Relaxed crystal structures

Pd2H3 (Fdd2), relaxed in r2SCAN:
{"group": "Fdd2", "cell": {"a": 8.266, "b": 6.518, "c": 6.142}, "sites": [["Pd", "16b", 0.2446, -0.0087, 0], ["H", "8a", 0, 0, 0.7883], ["H", "16b", 0.1351, 0.9892, 0.2554]]}

Nb2CH2 (Fdd2), relaxed in r2SCAN:
{"group": "Fdd2", "cell": {"a": 8.967, "b": 6.56, "c": 6.332}, "sites": [["Nb", "16b", 0.2375, 0.0136, 0], ["C", "8a", 0, 0, 1.0049], ["H", "16b", 0.1904, 0.8575, 0.2481]]}

Mo2NH2 (Fdd2), relaxed in r2SCAN:
{"group": "Fdd2", "cell": {"a": 8.848, "b": 6.15, "c": 6.051}, "sites": [["Mo", "16b", 0.2466, 0.0228, 0], ["N", "8a", 0, 0, 0.0105], ["H", "16b", 0.1839, 0.8535, 0.244]]}

Mo2NH (I41/amd), relaxed in r2SCAN:
{"group": "I4_1/amd", "origin": 1, "cell": {"a": 4.212, "c": 8.478}, "sites": [["Mo", "8e", 0, 0, 0.2513], ["N", "4a", 0, 0, 0], ["H", "4b", 0, 0, 0.5]]}

Nb2H3 (Fdd2), relaxed in r2SCAN:
{"group": "Fdd2", "cell": {"a": 7.203, "b": 6.868, "c": 7.1}, "sites": [["Nb", "16b", 0.2555, 0.0017, 0], ["H", "8a", 0, 0, 0.8766], ["H", "16b", 0.1357, -0.0011, 0.2477]]}

Ta2H3 (Fdd2), relaxed in r2SCAN:
{"group": "Fdd2", "cell": {"a": 7.507, "b": 6.704, "c": 6.861}, "sites": [["Ta", "16b", 0.2678, 0.0091, 0], ["H", "8a", 0, 0, 0.8994], ["H", "16b", 0.1265, 0.0078, 0.2385]]}
